Relaxed crystal structures

CoPbGe (F-43m), relaxed in r2SCAN:
{"group": "F-43m", "cell": {"a": 6.081}, "sites": [["Co", "4a", 0, 0, 0], ["Pb", "4c", 0.25, 0.25, 0.25], ["Ge", "4d", 0.75, 0.75, 0.75]]}

CoSnSi (F-43m), relaxed in r2SCAN:
{"group": "F-43m", "cell": {"a": 5.757}, "sites": [["Co", "4a", 0, 0, 0], ["Sn", "4c", 0.25, 0.25, 0.25], ["Si", "4d", 0.75, 0.75, 0.75]]}

CoGeSi (F-43m), relaxed in r2SCAN:
{"group": "F-43m", "cell": {"a": 5.448}, "sites": [["Co", "4a", 0, 0, 0], ["Si", "4c", 0.25, 0.25, 0.25], ["Ge", "4d", 0.75, 0.75, 0.75]]}

CoPbSi (F-43m), relaxed in r2SCAN:
{"group": "F-43m", "cell": {"a": 5.941}, "sites": [["Co", "4a", 0, 0, 0], ["Pb", "4c", 0.25, 0.25, 0.25], ["Si", "4d", 0.75, 0.75, 0.75]]}

CoPbGe (F-43m), relaxed in PBEsol:
{"group": "F-43m", "cell": {"a": 6.026}, "sites": [["Co", "4a", 0, 0, 0], ["Pb", "4c", 0.25, 0.25, 0.25], ["Ge", "4d", 0.75, 0.75, 0.75]]}
